Relaxed point defects in Cs2Dy2SeS3 (R-3m)

Each is one defect in a periodic cell, named by the atoms that it adds and removes. Nearby atoms may have rearranged, and its site needn't be the most stable one. Unless it was free, the lattice is the bulk crystal's, which may come from another functional.

S in place of one Cs atom (Cs15Dy16S25Se8, charge +3), loosely relaxed in r2SCAN+rVV10:
64
Lattice="-8.1775 -4.7213 8.1077 0 9.4425 8.1077 -8.1775 4.7213 -8.1077" pbc="T T T"
S -10.117 3.595 -5.501
S -6.229 3.597 -5.497
S -8.169 6.962 -5.501
Dy -12.021 2.497 -4.161
Dy -4.325 2.493 -4.16
Dy -8.175 9.158 -4.16
Dy -8.173 2.355 -3.963
Dy -10.214 5.898 -3.964
Dy -6.128 5.897 -3.962
Se -8.172 4.714 -2.405
Cs -8.177 0.039 0.002
Cs -12.229 7.064 0.007
Cs -4.124 7.057 0.001
Cs -12.363 0.014 0.069
Cs -3.99 0.003 0.066
Cs -1.995 3.447 0.068
Cs -14.34 3.472 0.071
Cs -10.219 3.54 0.082
Cs -6.124 3.532 0.078
Cs -8.173 7.077 0.081
Cs -10.179 10.686 0.069
Cs -6.202 10.707 0.067
S -10.288 -1.198 2.618
S -6.063 -1.204 2.622
Se -4.067 2.347 2.55
Se -12.279 2.354 2.552
S -14.367 5.86 2.63
S -1.987 5.851 2.618
S -12.259 9.512 2.626
Se -8.181 9.454 2.551
S -4.113 9.507 2.61
S -8.174 2.335 2.659
S -10.246 5.914 2.662
S -6.11 5.909 2.66
Dy -8.178 -2.205 3.807
Dy -14.183 8.19 3.813
Dy -2.187 8.183 3.798
Dy -10.223 1.207 4.104
Dy -6.127 1.204 4.102
Dy -12.246 4.704 4.106
Dy -8.178 4.719 4.076
Dy -4.106 4.7 4.1
Dy -6.159 8.248 4.101
Dy -10.202 8.251 4.105
S -12.251 -0.058 5.547
S -4.094 -0.055 5.544
S -6.115 3.531 5.549
S -14.351 3.575 5.549
S -2.001 3.572 5.547
S -8.181 7.094 5.549
S -10.273 10.64 5.547
S -6.079 10.634 5.545
Se -8.175 -0.092 5.616
S -10.235 3.533 5.553
Se -12.355 7.128 5.621
Se -4.009 7.122 5.613
Cs -8.175 2.339 8.064
Cs -10.25 5.915 8.067
Cs -6.115 5.912 8.063
Se -8.181 4.722 10.597
S -8.199 2.826 13.782
S -9.862 5.688 13.75
S -6.545 5.681 13.796
S -8.215 4.737 14.573

S in place of one Cs atom (Cs15Dy16S25Se8, charge -1), relaxed in r2SCAN+rVV10:
64
Lattice="-8.1775 -4.7213 8.1077 0 9.4425 8.1077 -8.1775 4.7213 -8.1077" pbc="T T T"
S -6.148 3.538 -5.409
S -10.197 3.578 -5.389
S -8.198 7.031 -5.398
Dy -8.153 9.398 -4.059
Dy -8.206 2.375 -3.989
Dy -4.169 2.399 -4.028
Dy -10.227 5.904 -3.979
Dy -6.162 5.908 -3.993
Se -8.179 4.719 -2.377
S -1.031 0.579 -0.763
Cs -4.118 0.016 0.041
Cs -10.293 3.52 0.029
Cs -2.071 3.537 0.042
Cs -12.24 7.072 0.006
Cs -4.087 7.101 0.019
Cs -8.2 7.156 0.025
Cs -6.116 3.527 0.059
Se -12.282 2.316 2.507
Se -4.087 2.355 2.543
S -14.265 5.815 2.535
S -12.173 9.445 2.539
Se -8.154 9.475 2.51
S -10.239 -1.232 2.641
S -6.107 -1.165 2.589
S -8.176 2.34 2.619
S -10.199 5.887 2.607
S -6.119 5.906 2.616
S -2.049 5.862 2.579
S -4.058 9.474 2.636
Dy -12.253 4.698 4.044
Dy -14.261 8.231 3.958
Dy -10.202 8.258 4.047
Dy -10.222 1.154 4.066
Dy -6.12 1.169 4.094
Dy -8.173 4.715 4.068
Dy -4.075 4.71 4.091
Dy -6.116 8.268 4.065
Dy -12.222 11.797 4.056
S -10.212 3.514 5.523
S -6.133 3.537 5.53
S -8.155 7.079 5.523
Se -8.177 -0.051 5.609
S -12.262 0 5.553
S -4.134 -0.025 5.574
S -14.276 3.558 5.556
S -2.046 3.587 5.571
Se -12.249 7.064 5.597
Se -4.049 7.099 5.606
S -10.226 10.575 5.565
S -6.139 10.608 5.556
Cs -6.392 -1.586 8.101
Cs -8.136 2.274 8.098
Cs -10.24 5.908 8.103
Cs -6.038 5.907 8.1
Cs -14.392 6.087 8.096
Cs -1.818 6.344 8.099
Cs -12.479 9.409 8.098
Cs -8.205 9.421 8.134
Se -8.155 4.706 10.512
Dy -10.163 3.447 12.102
Dy -8.074 7.067 12.11
S -8.101 2.333 13.466
S -6.081 5.839 13.478
S -10.088 5.812 13.628

S in place of one Cs atom (Cs15Dy16S25Se8, charge -3), relaxed in r2SCAN+rVV10:
64
Lattice="-8.1775 -4.7213 8.1077 0 9.4425 8.1077 -8.1775 4.7213 -8.1077" pbc="T T T"
S -10.197 3.55 -5.253
S -8.196 7.051 -5.251
S -6.171 3.566 -5.25
Dy -4.095 2.362 -4.057
Dy -8.184 2.382 -3.912
Dy -10.216 5.884 -3.917
Dy -6.162 5.898 -3.917
Se -8.186 4.724 -2.252
Cs -12.757 -0.001 0
Cs -8.169 0 0
Cs -3.506 -0.001 0.001
S -0.022 -0.001 0
Cs -1.809 3.118 -0.002
Cs -4.103 7.095 -0.001
Cs -8.179 7.243 0.049
Cs -6.45 11.156 0
Cs -10.368 3.471 0.051
Cs -6.012 3.467 0.052
S -10.281 -1.112 2.504
S -6.083 -1.118 2.512
Se -12.331 2.334 2.543
Se -4.044 2.33 2.545
S -14.292 5.819 2.511
S -2.084 5.828 2.514
S -12.192 9.455 2.513
Se -8.184 9.507 2.549
S -4.184 9.465 2.51
S -8.185 2.365 2.599
S -10.226 5.902 2.6
S -6.143 5.902 2.6
Dy -4.095 -2.363 4.056
Dy -10.244 1.161 4.051
Dy -6.126 1.158 4.055
Dy -12.303 4.721 4.053
Dy -8.185 4.721 4.054
Dy -4.073 4.72 4.055
Dy -0.008 4.721 4.054
Dy -10.243 8.284 4.056
Dy -6.127 8.287 4.054
S -10.226 3.541 5.508
S -6.145 3.542 5.51
S -8.185 7.078 5.508
Se -8.185 -0.064 5.556
S -12.194 -0.013 5.594
S -4.185 -0.022 5.597
S -14.292 3.625 5.598
S -2.084 3.618 5.597
Se -12.33 7.108 5.563
Se -4.044 7.113 5.56
S -10.282 10.555 5.605
S -6.082 10.563 5.597
Cs -6.454 -1.715 8.107
Cs -8.178 2.199 8.06
Cs -4.103 2.349 8.108
Cs -10.366 5.972 8.056
Cs -6.009 5.978 8.058
Cs -1.811 6.329 8.111
Se -8.185 4.718 10.359
Dy -6.162 3.546 12.025
Dy -10.216 3.563 12.026
Dy -8.185 7.059 12.02
S -8.195 2.391 13.358
S -10.197 5.895 13.364
S -6.171 5.878 13.359

S in place of one Cs atom (Cs15Dy16S25Se8, charge +2, atomic moments summing to 0.6 μB), loosely relaxed in r2SCAN+rVV10:
64
Lattice="-8.1775 -4.7213 8.1077 0 9.4425 8.1077 -8.1775 4.7213 -8.1077" pbc="T T T"
S -10.159 3.571 -5.44
S -6.195 3.57 -5.437
S -8.177 7.007 -5.446
Dy -12.103 2.454 -4.104
Dy -4.249 2.452 -4.1
Dy -8.178 9.241 -4.113
Dy -8.178 2.354 -3.952
Dy -10.225 5.899 -3.953
Dy -6.129 5.898 -3.952
Se -8.178 4.718 -2.389
Cs -8.179 0.031 0.01
Cs -12.237 7.064 0.007
Cs -4.119 7.065 0.008
Cs -12.402 -0.008 0.075
Cs -3.958 -0.007 0.072
Cs -14.377 3.425 0.069
Cs -1.976 3.421 0.069
Cs -10.238 3.529 0.078
Cs -6.116 3.529 0.078
Cs -8.177 7.097 0.08
Cs -10.155 10.74 0.071
Cs -6.203 10.745 0.074
S -10.273 -1.187 2.61
S -6.084 -1.191 2.615
Se -12.283 2.349 2.553
Se -4.072 2.348 2.553
S -14.344 5.858 2.609
S -2.011 5.859 2.612
S -12.241 9.49 2.604
Se -8.178 9.46 2.551
S -4.117 9.489 2.602
S -8.178 2.342 2.653
S -10.238 5.909 2.653
S -6.117 5.909 2.653
Dy -14.2 8.204 3.845
Dy -2.158 8.208 3.847
Dy -8.183 -2.247 3.861
Dy -10.222 1.195 4.1
Dy -6.134 1.194 4.1
Dy -12.254 4.71 4.098
Dy -8.177 4.719 4.078
Dy -4.102 4.709 4.098
Dy -10.205 8.255 4.099
Dy -6.152 8.255 4.099
S -10.234 3.533 5.544
S -6.122 3.533 5.545
S -8.179 7.09 5.544
Se -8.178 -0.076 5.623
S -12.244 -0.041 5.564
S -4.111 -0.043 5.563
S -14.34 3.58 5.562
S -2.016 3.579 5.562
Se -12.333 7.116 5.617
Se -4.025 7.115 5.618
S -10.273 10.62 5.567
S -6.085 10.619 5.567
Cs -8.179 2.326 8.071
Cs -10.253 5.92 8.071
Cs -6.107 5.92 8.07
Se -8.178 4.722 10.57
S -8.176 2.638 13.706
S -10.062 5.789 13.683
S -6.314 5.777 13.694
S -8.18 4.74 14.29

S in place of one Cs atom (Cs15Dy16S25Se8, charge -2, atomic moments summing to 0.6 μB), relaxed in r2SCAN+rVV10:
64
Lattice="-8.1775 -4.7213 8.1077 0 9.4425 8.1077 -8.1775 4.7213 -8.1077" pbc="T T T"
S -10.201 3.559 -5.313
S -6.171 3.562 -5.31
S -8.191 7.048 -5.316
Dy -4.095 2.361 -4.056
Dy -8.188 2.369 -3.936
Dy -10.225 5.896 -3.937
Dy -6.153 5.902 -3.937
Se -8.187 4.721 -2.31
Cs -12.675 0 -0.001
Cs -8.179 0 0
Cs -3.674 0 0
S -0.012 0 0
Cs -1.855 3.198 0
Cs -10.326 3.486 0.045
Cs -6.048 3.487 0.046
Cs -4.099 7.087 0
Cs -8.186 7.194 0.045
Cs -6.355 10.99 -0.001
S -10.276 -1.128 2.523
S -6.094 -1.133 2.529
Se -12.316 2.336 2.532
Se -4.056 2.337 2.531
S -14.301 5.837 2.526
S -2.073 5.841 2.529
S -12.211 9.456 2.528
Se -8.183 9.493 2.532
S -4.166 9.462 2.524
S -8.186 2.36 2.603
S -10.232 5.904 2.604
S -6.14 5.905 2.603
Dy -10.24 1.164 4.055
Dy -6.13 1.164 4.054
Dy -12.297 4.72 4.053
Dy -8.185 4.721 4.054
Dy -4.078 4.72 4.054
Dy -0.008 4.72 4.054
Dy -10.238 8.281 4.053
Dy -6.131 8.281 4.055
S -10.231 3.541 5.505
S -6.141 3.54 5.507
S -8.187 7.082 5.505
Se -8.184 -0.05 5.573
S -12.213 -0.014 5.578
S -4.166 -0.02 5.582
S -14.302 3.609 5.584
S -2.073 3.605 5.582
Se -12.316 7.104 5.573
Se -4.056 7.105 5.574
S -10.277 10.572 5.587
S -6.093 10.578 5.581
Cs -6.355 -1.546 8.109
Cs -8.186 2.249 8.064
Cs -4.099 2.356 8.108
Cs -10.325 5.957 8.063
Cs -6.047 5.957 8.063
Cs -1.856 6.244 8.109
Se -8.186 4.721 10.416
Dy -6.153 3.545 12.045
Dy -10.224 3.551 12.045
Dy -8.188 7.071 12.044
Dy -4.096 7.079 12.163
S -8.191 2.394 13.421
S -10.201 5.886 13.423
S -6.172 5.883 13.421

S in place of one Dy atom (Cs16Dy15S25Se8, charge +1), loosely relaxed in r2SCAN+rVV10:
64
Lattice="-8.1775 -4.7213 8.1077 0 9.4425 8.1077 -8.1775 4.7213 -8.1077" pbc="T T T"
S -6.133 3.523 -5.509
S -10.233 3.561 -5.517
S -8.185 7.06 -5.518
Dy -6.14 5.897 -4.065
Se -8.183 4.694 -2.495
Cs -8.144 7.085 -0.088
Cs -14.312 3.526 0.012
Cs -10.248 3.522 -0.026
Cs -6.145 3.519 -0.045
Cs -2.037 3.535 0.013
Cs -12.235 7.08 0.001
Cs -4.08 7.051 0.005
Cs -10.205 10.611 -0.019
Se -12.255 2.351 2.486
S -1.969 5.946 2.506
Se -8.146 9.384 2.474
S -10.214 -1.188 2.62
S -6.14 -1.184 2.571
S -8.175 2.372 2.616
Se -4.146 2.535 2.557
S -14.285 5.9 2.598
S -10.2 5.894 2.568
S -12.261 9.433 2.593
S -4.12 9.404 2.616
S -5.932 5.715 2.768
Dy -6.127 1.087 3.973
Dy -0.081 4.721 4.034
Dy -8.196 11.814 4.016
Dy -10.229 1.161 4.06
Dy -2.044 1.246 4.089
Dy -12.32 4.709 4.053
Dy -8.337 4.714 4.052
S -4.519 4.716 4.074
Dy -14.313 8.25 4.058
Dy -10.229 8.267 4.051
Dy -6.136 8.329 4.119
Dy -12.255 11.795 4.054
S -5.912 3.714 5.35
S -12.267 -0.012 5.509
S -4.117 0.016 5.487
S -14.301 3.529 5.497
S -10.208 3.529 5.542
S -2.031 3.516 5.536
Se -4.139 6.846 5.517
S -8.177 7.052 5.498
S -10.212 10.612 5.489
S -6.142 10.598 5.537
Se -8.147 0.037 5.63
Se -12.255 7.07 5.616
Cs -14.312 5.897 8.091
Cs -10.25 5.894 8.134
Cs -16.341 9.432 8.104
Cs -12.279 9.431 8.107
Cs -8.234 9.433 8.111
Cs -4.063 9.431 8.105
Cs -8.096 2.372 8.156
Cs -6.131 5.926 8.164
Se -8.171 4.74 10.594
Dy -10.206 3.455 12.093
Dy -12.257 7.07 12.162
Dy -8.198 7.051 12.201
S -8.187 2.363 13.614
S -10.233 5.85 13.616
S -6.132 5.898 13.614

S in place of one Dy atom (Cs16Dy15S25Se8, charge -1), relaxed in r2SCAN+rVV10:
64
Lattice="-8.1775 -4.7213 8.1077 0 9.4425 8.1077 -8.1775 4.7213 -8.1077" pbc="T T T"
S -6.124 3.531 -5.52
S -10.221 3.597 -5.478
S -8.129 7.045 -5.483
Dy -10.112 5.932 -3.899
Dy -8.114 9.328 -3.903
Se -8.086 4.673 -2.423
Cs -8.168 0.025 -0.005
Cs -4.104 0.052 0.008
Cs -10.204 3.595 0.035
Cs -4.118 7.019 0.046
Cs -8.222 7.09 0.044
Cs -6.143 10.576 0.021
Cs -8.179 14.14 0.022
Cs -6.068 3.579 0.096
Se -12.259 2.352 2.47
S -6.425 6.025 2.544
Se -8.207 9.476 2.503
S -10.219 -1.186 2.574
S -6.121 -1.112 2.605
S -8.167 2.355 2.602
Se -3.942 2.462 2.576
S -1.951 5.716 2.56
S -14.344 5.89 2.617
S -10.287 5.924 2.615
S -4.082 9.409 2.597
S -12.286 9.463 2.613
S -3.871 4.787 2.751
Dy -10.22 1.178 4.044
Dy -12.262 4.73 4.05
Dy -4.097 11.782 4.043
Dy -4.092 -2.326 4.052
Dy -14.269 1.148 4.066
Dy -8.171 4.725 4.108
Dy -6.134 8.211 4.093
Dy -10.242 8.271 4.055
Dy -8.181 11.794 4.065
Dy -6.168 1.279 4.172
Dy -2.113 8.273 4.164
S -12.236 -0.028 5.509
S -4.082 0.026 5.532
S -10.292 3.511 5.511
S -10.236 10.643 5.524
S -6.139 10.655 5.516
Se -8.192 -0.039 5.617
S -1.848 3.442 5.615
S -14.229 3.484 5.555
S -6.353 3.454 5.63
Se -12.295 7.084 5.64
S -8.231 7.114 5.558
Se -4.102 7.138 5.644
Cs -4.116 2.456 8.031
Cs -10.209 -1.244 8.051
Cs -6.137 -1.147 8.129
Cs -8.259 2.329 8.096
Cs -10.239 5.873 8.1
Cs -6.134 5.884 8.05
Cs -2.094 5.876 8.053
Cs -12.269 9.451 8.09
Se -8.22 4.678 10.596
Dy -8.157 7.082 12.117
Dy -6.149 3.533 12.153
S -8.18 2.353 13.625
S -10.198 5.903 13.608
S -6.154 5.91 13.613

S in place of one Dy atom (Cs16Dy15S25Se8, charge -3), loosely relaxed in r2SCAN+rVV10:
64
Lattice="-8.1775 -4.7213 8.1077 0 9.4425 8.1077 -8.1775 4.7213 -8.1077" pbc="T T T"
S -10.201 3.54 -5.482
S -6.141 3.58 -5.518
S -8.174 7.138 -5.504
Dy -8.197 2.398 -4.046
Dy -4.095 2.366 -4.044
Dy -6.145 5.945 -4.028
Se -8.18 4.747 -2.491
S -9.858 8.238 -2.363
Cs -12.274 0.031 0.01
Cs -8.122 0.056 0.04
Cs -10.212 3.646 0.021
Cs -6.164 10.605 -0.006
Cs -0.077 0.074 0.052
Cs -6.114 3.649 0.069
Cs -4.088 7.023 0.146
Cs -8.118 7.057 0.064
Se -4.058 1.741 1.977
Se -12.266 2.388 2.466
Se -8.196 9.492 2.496
S -6.154 -1.17 2.627
S -10.223 -1.147 2.589
S -8.179 2.403 2.594
S -14.25 5.97 2.618
S -10.274 5.967 2.621
S -6.337 5.992 2.556
S -1.844 5.989 2.559
S -12.266 9.488 2.617
S -4.088 9.478 2.568
S -4.131 3.246 3.6
Dy -4.085 -2.29 4.041
Dy -6.101 8.168 4.024
Dy -2.074 8.168 4.027
Dy -8.164 -2.325 4.062
Dy -10.215 1.218 4.075
Dy -6.056 1.383 4.085
Dy -2.128 1.408 4.106
Dy -12.265 4.757 4.063
Dy -8.135 4.765 4.103
Dy -0.031 4.783 4.103
Dy -10.22 8.306 4.06
S -12.268 0.026 5.511
S -4.088 0.033 5.538
S -14.231 3.548 5.526
S -10.297 3.542 5.522
Se -4.088 6.923 5.451
S -6.132 10.651 5.512
Se -8.174 0.026 5.612
S -8.206 7.16 5.557
S -10.226 10.661 5.557
Se -12.263 7.122 5.661
S -6.486 3.511 5.751
Cs -4.099 9.128 7.811
Cs -4.09 2.517 7.99
Cs -6.104 5.919 8.043
Cs -2.069 5.923 8.048
Cs -6.141 -1.07 8.126
Cs -10.194 5.876 8.1
Cs -10.232 -1.047 8.175
Cs -8.239 2.334 8.169
Se -8.155 4.774 10.603
Dy -6.132 3.586 12.17
S -10.231 5.93 13.615
S -8.145 2.452 13.671
S -6.133 5.941 13.661

S in place of one Dy atom (Cs16Dy15S25Se8, charge -2, atomic moments summing to 0.7 μB), relaxed in r2SCAN+rVV10:
64
Lattice="-8.1775 -4.7213 8.1077 0 9.4425 8.1077 -8.1775 4.7213 -8.1077" pbc="T T T"
S -10.215 3.533 -5.471
S -6.144 3.532 -5.509
S -8.146 7.057 -5.483
Dy -8.195 2.345 -4.023
Dy -6.118 5.872 -4.026
Dy -10.215 5.951 -3.969
Dy -8.145 9.349 -3.919
Se -8.129 4.68 -2.445
Cs -12.277 0 0.006
Cs -8.148 0.022 0.012
Cs -0.047 -0.012 0.043
Cs -2.053 3.509 0.039
Cs -10.203 3.586 0.035
Cs -8.235 7.085 0.023
Cs -6.152 10.57 0.035
Cs -6.042 3.622 0.136
Cs -4.106 7.067 0.058
Se -4.061 2.191 2.489
Se -12.277 2.353 2.473
S -6.452 6.039 2.524
S -1.778 5.981 2.492
Se -8.214 9.467 2.509
S -10.227 -1.191 2.589
S -6.152 -1.193 2.621
S -8.197 2.341 2.594
S -14.329 5.903 2.628
S -10.299 5.923 2.614
S -12.291 9.443 2.622
S -4.088 9.433 2.612
S -3.601 4.997 2.664
Dy -4.096 -2.345 4.062
Dy -10.226 1.178 4.058
Dy -6.128 1.264 4.117
Dy -12.265 4.723 4.053
Dy -8.143 4.718 4.081
Dy -6.132 8.183 4.079
Dy -10.239 8.259 4.062
Dy -4.111 11.79 4.073
Dy -2.106 8.283 4.166
S -12.255 -0.012 5.52
S -14.252 3.503 5.548
S -10.283 3.52 5.509
S -10.241 10.618 5.55
S -6.144 10.641 5.527
Se -8.211 -0.038 5.625
S -4.096 -0.014 5.565
S -6.309 3.464 5.574
S -1.865 3.454 5.594
S -8.229 7.099 5.565
Se -4.091 7.098 5.611
Se -12.289 7.073 5.657
Cs -8.164 2.392 8.034
Cs -4.106 2.448 8.004
Cs -6.122 5.862 8.036
Cs -6.161 -1.137 8.137
Cs -10.229 5.864 8.118
Cs -2.098 5.858 8.05
Cs -4.124 9.39 8.107
Se -8.201 4.692 10.611
Dy -6.153 3.531 12.174
Dy -8.17 7.078 12.152
S -10.222 5.917 13.639
S -6.154 5.897 13.645
S -8.17 2.362 13.663

Se in place of one Cs atom (Cs15Dy16S24Se9, charge +1), relaxed in r2SCAN+rVV10:
64
Lattice="-8.1775 -4.7213 8.1077 0 9.4425 8.1077 -8.1775 4.7213 -8.1077" pbc="T T T"
S -10.186 3.566 -5.458
S -6.196 3.574 -5.473
S -8.193 7.027 -5.456
Dy -12.103 2.428 -4.093
Dy -4.175 2.408 -4.059
Dy -8.17 9.247 -4.1
Dy -8.149 2.363 -4.001
Dy -10.232 5.891 -3.976
Dy -6.128 5.867 -3.998
Se -8.182 4.715 -2.413
Cs -12.326 0.01 0.045
Cs -8.135 0.005 0.02
Cs -3.901 0.019 0.004
Cs -1.974 3.362 0.003
Cs -4.076 7.043 0.029
Cs -12.25 7.06 0.001
Cs -10.171 10.746 0.045
Cs -6.185 10.7 0.049
Cs -10.221 3.511 0.058
Cs -6.109 3.522 0.051
Cs -8.158 7.085 0.057
S -10.303 -1.114 2.545
Se -12.297 2.374 2.521
Se -4.082 2.351 2.545
Se -8.201 9.453 2.517
S -4.188 9.48 2.545
S -8.171 2.345 2.635
S -14.351 5.871 2.604
S -10.233 5.902 2.629
S -6.117 5.896 2.64
S -12.25 9.479 2.591
S -6.115 -1.248 2.696
S -1.975 5.922 2.7
Dy -8.355 -2.286 3.933
Dy -2.201 8.382 3.935
Dy -10.241 1.213 4.079
Dy -6.144 1.168 4.095
Dy -12.261 4.714 4.083
Dy -8.172 4.711 4.073
Dy -4.082 4.726 4.093
Dy -10.21 8.251 4.081
Dy -6.17 8.259 4.08
S -12.262 0.007 5.549
S -10.241 3.55 5.533
S -6.123 3.532 5.545
S -14.323 3.561 5.547
S -8.193 7.082 5.531
S -10.243 10.608 5.548
S -6.138 10.61 5.549
Se -8.21 -0.028 5.623
S -4.107 -0.047 5.566
S -2.017 3.563 5.567
Se -12.342 7.122 5.593
Se -4.08 7.113 5.623
Se -15.618 9.086 6.92
Cs -8.211 2.331 8.097
Cs -10.275 5.93 8.066
Cs -6.124 5.934 8.096
Cs -6.231 -1.294 8.156
Se -8.198 4.73 10.55
Dy -6.059 3.501 11.963
S -10.292 5.943 13.5
S -8.219 2.734 13.709
S -6.399 5.806 13.651

Se in place of one Cs atom (Cs15Dy16S24Se9, charge +3), loosely relaxed in r2SCAN+rVV10:
64
Lattice="-8.1775 -4.7213 8.1077 0 9.4425 8.1077 -8.1775 4.7213 -8.1077" pbc="T T T"
S -10.125 3.579 -5.521
S -6.216 3.582 -5.516
S -8.168 6.969 -5.519
Dy -12.032 2.486 -4.167
Dy -4.313 2.479 -4.159
Dy -8.175 9.164 -4.163
Dy -8.168 2.348 -3.984
Dy -10.212 5.888 -3.988
Dy -6.126 5.886 -3.983
Se -8.172 4.707 -2.426
Cs -8.173 0.034 -0.01
Cs -4.126 7.049 -0.013
Cs -12.231 7.052 -0.002
Cs -12.332 0.001 0.063
Cs -4.021 -0.004 0.06
Cs -14.325 3.488 0.063
Cs -10.214 3.533 0.066
Cs -6.13 3.53 0.066
Cs -2.013 3.471 0.06
Cs -8.174 7.066 0.066
Cs -10.195 10.647 0.064
Cs -6.182 10.669 0.063
Se -12.275 2.349 2.54
Se -4.069 2.343 2.538
Se -8.18 9.442 2.538
S -10.283 -1.206 2.612
S -6.068 -1.209 2.609
S -8.174 2.33 2.649
S -1.994 5.846 2.613
S -14.359 5.854 2.625
S -6.11 5.904 2.648
S -12.259 9.493 2.624
S -4.108 9.495 2.609
S -10.245 5.905 2.654
Dy -8.176 -2.21 3.809
Dy -14.178 8.177 3.826
Dy -2.188 8.173 3.806
Dy -10.221 1.201 4.094
Dy -6.126 1.197 4.091
Dy -12.244 4.694 4.1
Dy -8.173 4.713 4.067
Dy -4.11 4.694 4.093
Dy -10.196 8.244 4.098
Dy -6.161 8.24 4.093
S -12.252 -0.061 5.532
S -4.088 -0.057 5.529
S -10.229 3.525 5.543
S -6.117 3.52 5.543
S -14.351 3.557 5.533
S -2.004 3.557 5.53
S -8.178 7.085 5.543
S -10.267 10.638 5.53
S -6.082 10.629 5.533
Se -8.174 -0.093 5.613
Se -12.341 7.114 5.62
Se -4.016 7.112 5.615
Cs -8.176 2.341 8.066
Cs -10.234 5.898 8.067
Cs -6.125 5.897 8.064
Se -8.176 4.709 10.62
S -9.946 5.734 13.719
S -8.197 2.73 13.772
S -6.459 5.719 13.769
Se -8.217 4.738 14.692

Se in place of one Cs atom (Cs15Dy16S24Se9, charge -1), relaxed in r2SCAN+rVV10:
64
Lattice="-8.1775 -4.7213 8.1077 0 9.4425 8.1077 -8.1775 4.7213 -8.1077" pbc="T T T"
S -10.178 3.553 -5.417
S -6.176 3.553 -5.416
S -8.177 7.077 -5.421
Dy -8.177 2.361 -4.011
Dy -10.221 5.872 -4.008
Dy -6.133 5.872 -4.007
Dy -8.177 9.356 -4.035
Se -8.178 4.72 -2.402
Se -8.174 13.096 -0.602
Cs -8.177 0.032 -0.013
Cs -10.272 3.487 0.008
Cs -6.083 3.488 0.008
Cs -8.178 7.095 0.042
Cs -10.252 10.561 0.038
Cs -6.104 10.56 0.035
S -10.269 -1.1 2.519
S -6.085 -1.099 2.519
Se -12.304 2.372 2.494
Se -4.051 2.373 2.495
Se -8.177 9.445 2.524
S -8.177 2.387 2.594
S -14.357 5.911 2.635
S -10.234 5.911 2.604
S -6.121 5.911 2.603
S -1.997 5.911 2.635
S -12.239 9.453 2.58
S -4.116 9.453 2.579
Dy -12.287 -2.317 4.037
Dy -4.068 -2.317 4.037
Dy -10.231 1.2 4.033
Dy -6.124 1.2 4.034
Dy -12.28 4.734 4.057
Dy -8.177 4.727 4.056
Dy -4.074 4.735 4.057
Dy -10.22 8.276 4.081
Dy -6.134 8.276 4.081
S -12.227 0.018 5.546
S -4.128 0.019 5.546
S -14.3 3.539 5.542
S -2.055 3.54 5.542
S -10.233 3.558 5.514
S -6.122 3.558 5.514
S -8.177 7.083 5.519
S -10.258 10.601 5.549
S -6.096 10.601 5.549
Se -8.178 0.021 5.586
Se -12.299 7.106 5.602
Se -4.056 7.106 5.602
Cs -10.088 -1.369 8.082
Cs -6.265 -1.366 8.082
Cs -12.232 2.336 8.122
Cs -8.177 2.33 8.1
Cs -4.121 2.339 8.122
Cs -10.263 5.971 8.087
Cs -6.091 5.971 8.087
Cs -12.708 9.424 8.09
Cs -3.65 9.425 8.09
Se -8.177 4.742 10.51
Dy -10.267 3.635 12.104
Dy -6.088 3.634 12.104
Dy -8.177 7.141 12.054
S -10.206 5.979 13.455
S -6.149 5.98 13.456
S -8.176 2.538 13.641

Se in place of one Cs atom (Cs15Dy16S24Se9, charge -3), relaxed in r2SCAN+rVV10:
64
Lattice="-8.1775 -4.7213 8.1077 0 9.4425 8.1077 -8.1775 4.7213 -8.1077" pbc="T T T"
S -10.193 3.543 -5.261
S -6.162 3.542 -5.26
S -8.177 7.047 -5.265
Dy -8.178 2.366 -3.927
Dy -10.205 5.881 -3.935
Dy -6.149 5.882 -3.936
Se -8.176 4.711 -2.274
Cs -10.349 3.462 0.038
Cs -6.006 3.462 0.039
Cs -8.177 7.219 0.037
Cs -9.975 11.037 -0.009
Cs -6.38 11.037 -0.01
S -10.275 -1.121 2.5
S -6.08 -1.121 2.501
Se -12.315 2.325 2.533
Se -4.039 2.326 2.534
S -14.278 5.815 2.5
S -2.076 5.815 2.503
S -12.187 9.448 2.51
S -4.168 9.447 2.509
Se -8.176 9.488 2.538
S -8.177 2.358 2.592
S -10.219 5.891 2.591
S -6.135 5.892 2.591
Dy -10.238 1.152 4.044
Dy -6.117 1.153 4.044
Dy -12.294 4.71 4.044
Dy -8.177 4.714 4.045
Dy -4.062 4.711 4.045
Dy -10.233 8.275 4.046
Dy -6.121 8.275 4.046
Se -8.178 -0.062 5.548
S -10.217 3.535 5.499
S -6.138 3.534 5.501
S -8.178 7.069 5.502
S -12.186 -0.023 5.584
S -4.17 -0.022 5.585
S -14.282 3.606 5.586
S -2.072 3.607 5.584
Se -12.315 7.1 5.55
Se -4.039 7.1 5.55
S -10.277 10.547 5.593
S -6.078 10.548 5.591
Cs -9.973 -1.618 8.097
Cs -6.38 -1.614 8.096
Cs -8.178 2.206 8.052
Cs -12.266 2.353 8.098
Cs -4.088 2.355 8.098
Cs -10.348 5.965 8.051
Cs -6.006 5.966 8.052
Cs -12.766 9.433 8.098
Cs -8.177 9.436 8.1
Cs -3.59 9.432 8.099
Se 0 9.43 8.095
Se -8.177 4.714 10.358
Dy -10.2 3.544 12.023
Dy -6.155 3.542 12.023
Dy -8.179 7.056 12.016
Dy -8.176 -0.009 12.149
Dy -12.265 7.074 12.154
Dy -4.089 7.074 12.155
S -8.178 2.373 13.354
S -10.192 5.879 13.352
S -6.162 5.88 13.35
